Relaxed surfaces of Pb3Zr10B16 (P3m1)

Miller indices refer to the conventional cell with roughly a = 3.2 Å, c = 41.8 Å. A slab's termination, or an adsorbate's site, needn't be the most stable one. Unless it was free, the lattice is the bulk crystal's, which may come from another functional.

A (0001) slab (16 B, 3 Pb and 10 Zr atoms), relaxed in r2SCAN with the first 25 atoms held:
29
Lattice="3.2055 0 0 -1.6027 2.776 0 0 0 53.3637" pbc="T T F"
B 1.603 0.925 11.84
B 0 1.851 11.845
Zr 0 0 13.607
B 1.603 0.925 15.378
B 0 1.851 15.379
Zr 0 0 17.149
B 1.603 0.925 18.908
B 0 1.851 18.909
Zr 0 0 20.67
B 1.603 0.925 22.437
B 0 1.851 22.438
Zr 0 0 24.205
B 1.603 0.925 25.966
B 0 1.851 25.967
Zr 0 0 27.727
B 1.603 0.925 29.498
B 0 1.851 29.499
Zr 0 0 31.267
B 1.603 0.925 33.036
B 0 1.851 33.035
Zr 0 0 34.728
Pb 0 1.851 37.273
Zr 0 0 39.829
B 1.603 0.925 41.518
B 0 1.851 41.514
Pb 0 1.851 7.419
Zr 0 0 10.156
Zr 0 0 43.206
Pb 0 1.851 45.941
